Relaxed structures: amorphous Hf31Zr31Al25Si13 oxynitride with 28% N

A learned potential made each cell by melting and quenching, and DFT then relaxed it at 0 K.

A cell of the glass, with its volume free (Al10Hf12N18O46Si5Zr12), relaxed in r2SCAN+rVV10:
103
Lattice="10.7272 0 0 0 10.7272 0 0 0 10.7272" pbc="T T T"
Al 7.458 2.809 0.054
O 1.038 8.414 0.146
Zr 7.782 10.117 0.069
O 8.997 8.429 0.204
N 2.136 0.181 0.448
Si 3.614 1.05 0.518
O 0.765 3.108 0.494
Al 10.406 9.337 0.657
O 4.721 5.367 0.902
Zr 5.103 7.465 0.983
N 7.976 1.308 1.072
Al 10.105 4.074 1.092
O 3.334 2.58 1.153
Hf 1.274 6.653 1.212
O 6.279 3.231 1.4
N 10.032 5.911 1.412
O 3.13 7.603 1.531
O 4.661 0.444 1.568
O 2.202 4.935 1.709
N 7.168 5.948 1.676
O 6.753 9.716 1.72
Si 5.942 4.782 1.86
Al 1.484 0.034 2.193
Hf 6.354 1.071 2.34
N 10.534 9.963 2.366
O 9.708 3.29 2.63
Zr 2.004 3.182 2.733
Hf 9.517 1.226 2.827
Al 8.711 6.101 2.788
N 5.246 8.078 2.899
N 0.9 1.541 3.088
O 1.232 7.418 3.247
O 8.786 7.857 3.167
O 5.428 4.686 3.445
Zr 3.35 8.345 3.406
O 2.591 10.234 3.45
O 7.809 0.104 3.504
Hf 6.995 8.773 3.722
O 3.228 2.364 4.11
Hf 10.414 8.702 4.083
O 1.146 4.454 4.199
O 6.2 1.936 4.256
N 8.888 5.337 4.425
O 3.718 6.371 4.384
Al 1.841 1.02 4.718
Si 5.279 5.842 4.666
N 9.107 1.771 4.837
Hf 10.021 3.677 4.81
Hf 1.806 6.158 5.016
N 6.612 6.845 4.958
O 5.958 10.11 5.04
Al 7.392 0.846 5.118
O 8.652 9.285 5.226
O 0.519 10.383 5.261
Zr 4.71 2.847 5.371
O 3.314 8.635 5.584
Si 7.94 5.958 5.692
N 0.608 7.703 5.736
O 3.064 0.41 5.94
N 0.818 2.176 5.892
O 5.017 4.777 5.929
Al 4.446 9.983 5.907
Hf 10.014 0.902 6.544
O 8.874 7.102 6.621
Hf 1.671 9.307 6.725
O 3.275 2.939 6.82
N 10.306 4.616 6.817
N 7.544 4.752 6.838
Si 8.636 8.75 6.768
O 7.892 0.845 6.858
O 5.378 1.667 6.979
N 2.049 5.606 6.98
Zr 1.32 3.516 7.28
O 9.886 9.551 7.447
Zr 0.13 6.622 7.536
O 7.221 8.808 7.469
O 4.445 9.998 7.666
Hf 3.447 1.235 7.958
O 5.09 6.865 7.954
Al 6.73 1.317 8.113
Zr 5.912 4.71 8.107
O 10.189 2.225 8.283
N 1.688 8.011 8.3
N 1.724 0.036 8.449
Zr 8.857 4.164 8.361
Zr 3.144 6.543 8.494
Hf 5.654 8.701 8.646
N 7.011 2.903 8.978
O 2.126 2.72 9.094
O 4.026 4.648 9.062
O 9.698 5.978 9.122
O 6.636 10.655 9.259
O 7.117 5.548 9.393
Al 2.201 9.26 9.743
Zr 0.658 1.314 9.801
O 4.271 1.275 9.784
O 3.892 8.428 9.899
O 1.903 5.84 10.084
O 6.593 8.063 10.338
O 9.939 0.033 10.425
O 8.835 3.914 10.631
Hf 2.836 4.11 10.573
Zr 8.345 6.49 10.658

A cell of the glass, with its volume free (Al10Hf12N18O46Si5Zr12), relaxed in r2SCAN+rVV10:
103
Lattice="10.695 0 0 0 10.695 0 0 0 10.695" pbc="T T T"
O 0.984 4.194 0.069
Si 4.874 5.584 0.09
O 3.255 5.179 0.243
O 5.637 4.385 0.886
O 5.003 7.049 0.892
O 9.877 10.154 0.88
O 4.408 9.691 1.008
Zr 10.163 5.581 1.148
O 2.348 7.856 1.054
Al 10.391 1.191 1.328
Zr 6.327 8.716 1.351
Al 2.19 4.241 1.462
O 10.091 3.063 1.606
O 10.33 7.574 1.862
O 7.393 10.326 1.901
Al 3.857 8.146 1.979
Zr 3.194 0.813 2.103
O 1.186 0.699 2.175
O 7.828 7.683 2.236
N 3.216 2.976 2.349
Zr 9.196 9.26 2.497
Zr 5.441 3.507 2.647
O 8.826 5.146 2.637
N 1.138 5.392 2.566
O 5.263 1.335 2.652
O 9.468 0.939 2.928
Hf 1.378 7.71 2.874
O 2.769 9.388 2.989
O 5.313 8.693 3.093
O 6.172 5.572 3.332
O 7.308 2.758 3.398
Al 7.77 6.311 3.426
Zr 7.011 0.753 3.523
Hf 9.357 3.19 3.523
O 3.383 7.046 3.451
O 0.158 9.253 3.766
O 0.834 2.736 3.883
Hf 0.49 0.757 4.247
Si 0.694 5.237 4.216
O 2.682 0.917 4.254
O 4.476 3.99 4.379
O 8.223 9.86 4.358
Hf 2.754 2.922 4.557
O 0.622 6.859 4.68
Zr 3.874 9.312 4.696
Zr 4.76 5.991 4.759
N 10.008 4.604 4.932
O 5.648 10.573 5.021
O 2.048 4.879 5.103
N 8.145 7.146 5.087
N 9.465 1.935 5.32
Hf 10.155 8.369 5.632
O 5.148 7.966 5.681
Hf 6.964 8.988 5.697
O 2.542 8.199 5.934
N 6.309 5.131 6.12
N 0.356 10.361 6.161
O 3.374 10.429 6.32
Si 7.548 6.215 6.472
O 1.318 2.794 6.601
N 4.046 2.458 6.702
Hf 10.059 3.692 6.727
N 3.913 5.814 6.742
Zr 1.908 6.349 6.729
Zr 9.178 0.599 6.783
O 8.768 9.162 6.8
Hf 4.918 0.574 7.238
N 6.962 0.097 7.252
N 0.361 7.75 7.341
Hf 1.826 9.563 7.349
Hf 5.086 4.222 7.461
N 8.621 5.378 7.528
N 6.904 7.574 7.49
Si 2.582 2.572 7.606
O 9.059 2.36 7.942
Zr 4.681 7.296 7.95
O 0.666 5.069 7.961
O 2.251 1.075 8.29
O 6.68 3.39 8.539
O 4.189 9.501 8.499
O 2.896 3.786 8.646
Zr 7.596 9.09 8.616
Hf 9.96 6.522 8.678
N 2.755 6.939 8.789
O 8.945 0.024 8.962
Hf 7.43 1.614 9.129
Al 7.53 4.865 9.077
O 5.372 1.079 9.237
N 5.586 5.695 9.204
Al 1.981 5.152 9.514
N 1.251 9.659 9.498
O 9.211 8.248 9.601
Si 1.657 0.68 9.816
Al 10.133 9.837 9.897
N 9.084 4.884 10.132
Al 1.843 7.919 10.075
O 6.313 9.44 10.116
Al 4.611 10.358 10.053
O 0.628 6.601 10.215
N 0.311 1.524 10.26
Al 9.936 3.115 10.459
O 3.067 0.726 10.664
O 8.362 2.14 10.689

A cell of the glass, with its volume free (Al9Hf11N17O44Si5Zr12), relaxed in r2SCAN+rVV10:
98
Lattice="10.6143 0 0 0 10.6143 0 0 0 10.6143" pbc="T T T"
Al 4.459 1.406 0.012
Si 8.777 4.882 0.324
N 9.849 6.232 0.288
O 5.229 8.589 0.265
O 9.758 3.482 0.388
Hf 1.453 10.609 0.567
O 6.969 0.08 0.727
O 1.734 2.085 0.85
O 1.752 4.764 0.82
O 3.206 7.184 0.802
Si 9.059 7.615 0.922
O 5.659 2.607 0.976
Hf 5.473 4.563 1.292
Zr 8.911 10.337 1.494
O 4.552 0.495 1.605
N 7.607 4.636 1.598
O 7.773 7.293 1.839
Al 6.462 1.296 1.942
N 10.064 8.555 1.881
Zr 4.166 8.555 2.005
O 2.37 9.507 2.013
O 8.225 1.7 2.066
Zr 2.078 3.402 2.338
O 5.383 6.494 2.548
O 0.207 0.291 2.633
O 3.917 4.386 2.623
Hf 8.958 3.36 2.847
O 7.596 10.007 3.13
Hf 0.851 8.821 3.227
Al 4.156 0.877 3.307
Hf 7.345 6.146 3.318
N 0.325 3.252 3.461
O 5.715 1.737 3.608
O 3.092 7.572 3.66
N 2.708 1.877 3.767
O 9.095 5.274 3.782
O 4.46 9.832 3.841
Hf 4.157 5.869 4.183
Hf 0.683 1.213 4.391
O 0.531 7.203 4.417
Si 8.086 9.265 4.432
O 8.045 2.878 4.488
O 5.967 4.817 4.543
O 7.608 7.697 4.595
O 9.712 9.367 4.645
Zr 0.361 5.208 4.658
O 1.63 9.894 4.868
N 2.545 4.859 5.11
Hf 6.245 2.894 5.18
Al 2.854 2.992 5.331
Hf 3.578 8.854 5.343
O 4.945 7.35 5.577
O 7.384 9.877 5.792
O 1.394 2.274 5.987
O 9.802 1.142 6.082
O 4.339 2.418 6.151
Zr 0.206 8.493 6.233
O 2.216 7.804 6.487
N 0.085 5.352 6.592
Al 8.229 0.572 6.669
Zr 6.944 7.736 6.746
O 7.088 1.921 6.81
O 3.759 10.016 7.01
O 7.527 5.837 7.121
Hf 2.063 5.909 7.285
N 9.023 8.034 7.299
Al 0.521 1.468 7.357
N 0.669 10.124 7.57
O 3.634 4.795 7.771
Zr 3.841 1.21 7.915
Zr 9.524 6.107 8.029
O 2.015 2.002 8.255
O 5.956 3.834 8.283
O 0.583 7.366 8.275
O 8.127 10.495 8.302
Al 6.702 2.195 8.527
N 6.037 7.605 8.575
Zr 2.314 9.153 8.562
O 10.366 2.556 8.679
Al 6.599 5.642 8.689
O 3.057 7.18 8.926
Si 4.494 4.217 9.004
O 1.193 5.108 9.002
Zr 9.85 9.394 9.018
N 5.52 0.91 9.095
O 8.112 5.1 9.45
O 7.925 2.341 9.681
Zr 6.636 9.621 9.699
N 3.017 0.096 9.773
N 3.718 2.992 9.812
Hf 1.617 3.286 9.789
Al 4.585 7.216 9.904
Si 9.454 2.119 9.98
N 5.187 5.439 10.043
N 1.007 8.851 10.182
Zr 1.429 6.671 10.445
N 8.45 8.755 10.419
N 10.056 0.607 10.471

A cell of the glass, with its volume free (Al9Hf12N17O44Si5Zr11), relaxed in r2SCAN+rVV10:
98
Lattice="10.7329 0 0 0 10.7329 0 0 0 10.7329" pbc="T T T"
O 4.736 5.539 0.064
Hf 7.135 9.739 0.108
O 4.146 2.042 0.271
Si 9.213 7.131 0.265
O 6.776 3.793 0.468
Al 2.685 3.055 0.661
Hf 6.812 6.022 0.746
Hf 3.938 0.07 0.909
N 10.605 6.321 0.868
O 1.021 2.717 0.985
O 3.227 8.925 1.068
O 2.752 6.512 1.195
N 9 2.617 1.298
Si 3.973 5.449 1.541
O 5.754 10.07 1.614
N 8.261 7.13 1.692
O 0.5 9.508 1.651
Si 7.527 3.263 1.92
Si 10.516 2.691 1.985
N 3.534 3.967 1.993
O 8.232 10.169 1.989
O 5.217 6.223 2.339
Zr 1.796 8.093 2.47
N 6.323 2.229 2.613
N 7.741 4.777 2.668
Zr 9.703 5.858 2.744
O 3.555 0.919 2.773
O 0.115 1.449 3.068
O 10.547 3.894 3.131
Zr 9.906 10.389 3.065
Zr 6.688 0.269 3.179
Hf 4.396 2.819 3.46
Al 6.365 5.557 3.555
N 1.032 6.528 3.66
O 3.033 8.852 3.835
O 0.009 9.096 4.266
O 8.335 0.69 4.422
O 2.566 3.495 4.37
O 5.336 4.388 4.372
O 5.46 9.984 4.38
Zr 3.183 0.039 4.797
Hf 0.719 2.787 4.758
O 9.309 6.658 4.838
N 6.571 6.805 4.852
Al 0.159 7.506 4.99
O 4.437 1.626 5.18
Zr 2.221 5.391 5.169
Zr 4.821 8.279 5.243
O 1.437 0.867 5.489
O 3.924 6.502 5.603
Si 7.991 7.146 5.715
O 8.275 8.695 6.016
N 0.78 4.447 6.074
Hf 8.208 1.783 6.199
N 10.082 2.328 6.187
Zr 5.62 5.386 6.266
O 1.219 7.307 6.339
N 3.58 9.506 6.417
N 6.916 3.505 6.56
N 4.002 4.149 6.932
O 6.639 0.434 7.017
Al 0.269 0.725 6.989
Zr 5.069 2.412 7.025
O 9.276 0.223 7.194
O 7.768 6.368 7.179
O 5.719 8.158 7.17
Al 7.96 9.868 7.233
Hf 2.112 8.427 7.727
Hf 0.033 3.578 7.793
O 3.884 0.982 8.03
Hf 5.087 9.995 8.019
O 1.203 2.009 8.141
N 1.09 10.149 8.097
O 5.758 5.818 8.401
Zr 7.439 4.228 8.499
Al 6.766 7.387 8.565
Al 2.281 0.738 8.731
O 7.327 9.198 8.711
N 8.925 2.955 8.786
O 0.053 5.302 8.781
N 5.635 3.175 8.942
Hf 4.09 4.666 8.903
O 3.036 6.478 8.918
O 3.647 8.946 8.965
O 1.179 7.95 9.639
O 8.193 6.178 9.912
O 2.444 4.152 10.017
O 5.271 10.476 10.01
Hf 1.253 5.955 10.093
Hf 0.393 9.793 10.242
O 9.885 0.512 10.257
Al 8.853 1.88 10.3
O 2.191 0.293 10.446
Zr 4.057 7.677 10.422
N 6.107 7.796 10.429
O 9.295 8.64 10.394
O 7.226 1.142 10.501
Al 5.855 2.311 10.505

A cell of the glass, with its volume free (Al10Hf12N18O46Si5Zr12), relaxed in r2SCAN+rVV10:
103
Lattice="10.6552 0 0 0 10.6552 0 0 0 10.6552" pbc="T T T"
Al 7.977 8.877 0.067
Si 3.174 6.566 0.313
Hf 2.028 3.483 0.546
Zr 7.668 4.475 0.517
O 5.282 0.471 0.805
O 2.693 1.518 0.817
Si 1.841 0.117 0.954
Hf 4.965 2.488 0.965
O 9.579 8.613 0.979
N 6.181 5.963 1.072
O 8.877 3.023 1.265
Hf 4.957 9.163 1.338
N 6.999 8.759 1.746
O 8.363 0.619 1.815
N 3.689 3.911 1.762
O 0.616 6.498 1.776
N 3.771 7.116 1.776
N 0.491 0.46 1.916
O 8.534 5.811 2.034
O 2.921 9.837 1.971
N 6.372 3.373 2.195
O 0.886 3.54 2.202
Al 7.23 6.981 2.187
Hf 9.632 9.829 2.579
Zr 4.834 5.152 2.743
Hf 7.825 2.191 3.047
Zr 10.08 4.926 2.988
Zr 2.002 7.128 3.171
O 5.177 9.831 3.285
Hf 0.709 1.947 3.424
O 6.352 7.114 3.736
O 0.472 8.559 3.698
Al 6.819 9.055 3.79
Al 3.524 10.082 3.765
N 9.604 2.959 3.878
O 3.157 5.634 3.947
O 8.601 8.532 3.959
O 2.263 0.626 4.198
O 7.616 0.293 4.435
N 0.646 5.903 4.389
O 10.291 0.192 4.467
N 8.689 5.494 4.677
O 2.928 8.58 4.66
O 5.504 4.813 4.8
O 7.182 2.607 5.032
O 1.84 3.105 4.96
Zr 9.79 7.274 5.109
Al 2.046 4.923 5.153
Hf 1.166 9.667 5.337
O 4.754 2.111 5.392
Hf 6.839 6.183 5.491
O 6.325 9.074 5.539
Al 9.005 0.421 5.647
O 4.077 10.479 5.66
Hf 8.888 3.717 5.751
Al 5.806 3.467 5.871
Zr 6.073 0.577 5.952
Zr 2.864 1.574 6.023
O 9.471 1.878 6.48
Hf 4.352 8.579 6.48
O 8.303 7.186 6.616
N 0.34 8.306 6.59
N 2.562 5.804 6.699
O 7.229 4.362 6.799
N 1.155 0.472 6.885
N 5.541 6.982 7.001
O 8.749 9.999 7.013
O 10.265 4.191 7.228
Al 1.481 7.084 7.443
O 6.685 1.615 7.575
O 2.347 2.896 7.611
N 4.946 3.73 7.587
O 5.711 9.785 7.694
Zr 4.215 5.671 7.793
Hf 7.444 8.524 7.764
Zr 0.304 2.288 7.865
N 2.812 8.431 7.891
O 4.059 1.182 8.161
Hf 10.632 9.844 8.298
Si 3.804 2.775 8.385
Al 6.807 3.462 8.443
O 0.454 6.332 8.691
Al 10.133 4.735 8.955
O 9.97 0.948 9.086
O 8.592 3.446 9.181
O 9.35 8.536 9.186
Zr 5.701 0.452 9.326
O 6.582 5.113 9.353
Si 2.746 9.064 9.466
O 0.579 3.421 9.633
N 6.829 7.861 9.671
O 4.38 6.452 9.79
O 3.753 3.236 9.912
O 7.587 10.458 9.902
O 4.24 9.427 10.028
N 1.504 10.121 9.975
N 6.476 2.413 10.08
Si 6.052 6.469 10.121
O 9.39 5.599 10.337
Zr 8.537 1.613 10.433
O 2.187 7.769 10.389
O 2.159 5.383 10.615
Zr 0.003 7.135 10.58

A cell of the glass, with its volume free (Al10Hf12N18O46Si5Zr12), relaxed in r2SCAN+rVV10:
103
Lattice="10.7207 0 0 0 10.7207 0 0 0 10.7207" pbc="T T T"
Zr 6.491 1.294 0.094
Hf 6.026 8.264 0.052
Zr 2.704 2.303 0.198
O 4.529 1.108 0.532
O 9.837 8.159 0.663
N 8.902 3.418 0.906
O 5.365 5.693 1.041
Al 2 5.417 1.112
Si 0.664 8.37 1.09
Zr 7.141 4.748 1.184
N 1.979 7.259 1.214
O 3.301 4.109 1.342
Al 10.007 4.862 1.276
Al 3.691 10.498 1.311
O 9.879 0.979 1.398
N 2.346 1.04 1.886
N 6.157 8.529 1.978
N 7.108 1.052 2.136
Al 8.64 2.052 2.11
O 8.734 5.807 2.063
O 0.758 4.878 2.23
Hf 0.565 0.356 2.59
O 6.302 3.641 2.573
N 0.759 9.024 2.651
O 3.678 9.608 2.77
Zr 4.567 4.968 2.972
Al 2.561 8.229 3.081
Zr 7.207 9.907 3.112
N 3.919 6.883 3.244
Si 5.431 7.724 3.311
N 6.56 6.43 3.539
O 0.678 2.164 3.582
Al 8.561 6.658 3.645
O 8.662 2.526 3.813
O 8.681 8.554 3.758
Hf 2.727 2.219 3.882
O 4.597 1.421 4.009
O 10.401 6.766 4.006
N 2.938 4.184 4.232
Al 10.456 8.607 4.275
Zr 6.553 2.211 4.359
Hf 1.109 5.367 4.466
N 5.672 8.988 4.465
O 10.714 10.446 4.611
Al 10.154 2.582 4.694
Hf 3.921 10.191 4.848
O 7.093 0.347 4.856
O 5.543 4.335 4.873
N 2.392 8.873 4.921
Si 6.492 5.7 5.05
O 8.094 5.35 5.164
O 10.455 4.193 5.288
N 2.274 1.127 5.637
Si 0.661 0.489 5.946
N 2.178 6.252 5.926
O 5.455 6.434 6.105
O 10.431 8.181 6.146
O 10.323 1.712 6.186
Hf 3.722 4.909 6.269
Zr 6.72 9.361 6.324
O 7.311 2.832 6.351
O 4.513 2.809 6.647
O 4.837 10.4 6.646
N 7.749 7.55 6.698
Hf 1.769 8.139 6.719
Zr 8.905 4.139 6.819
Si 9.35 7.475 7.171
O 0.761 10.236 7.242
O 8.136 10.418 7.257
N 2.093 3.97 7.431
Hf 2.891 2.196 7.544
O 9.916 5.935 7.46
Hf 6.045 3.148 8.015
O 7.489 4.801 8.049
N 4.946 4.962 8.09
Zr 6.314 6.563 8.055
O 5.882 8.652 8.216
N 2.82 9.12 8.308
O 10.042 3.537 8.421
O 1.312 7.029 8.535
O 5.517 1.298 8.728
Hf 0.842 5.03 8.673
O 9.442 8.203 8.703
Zr 4.593 10.182 8.676
Al 1.326 10.281 8.983
Zr 8.634 10.273 9.069
O 2.457 0.936 9.214
O 3.769 3.064 9.415
O 10.49 0.432 9.474
O 8.11 1.595 9.491
O 4.671 6.965 9.684
Hf 2.721 7.706 9.879
Zr 9.923 2.339 10.057
Hf 4.455 4.866 10.083
O 2.452 5.488 10.079
O 7.466 6.82 10.121
Al 9.24 7.11 10.138
O 6.225 3.595 10.284
N 6.922 10.038 10.275
O 10.248 5.663 10.4
O 1.001 3.307 10.455
O 1.33 9.302 10.558
O 4.11 9.281 10.717
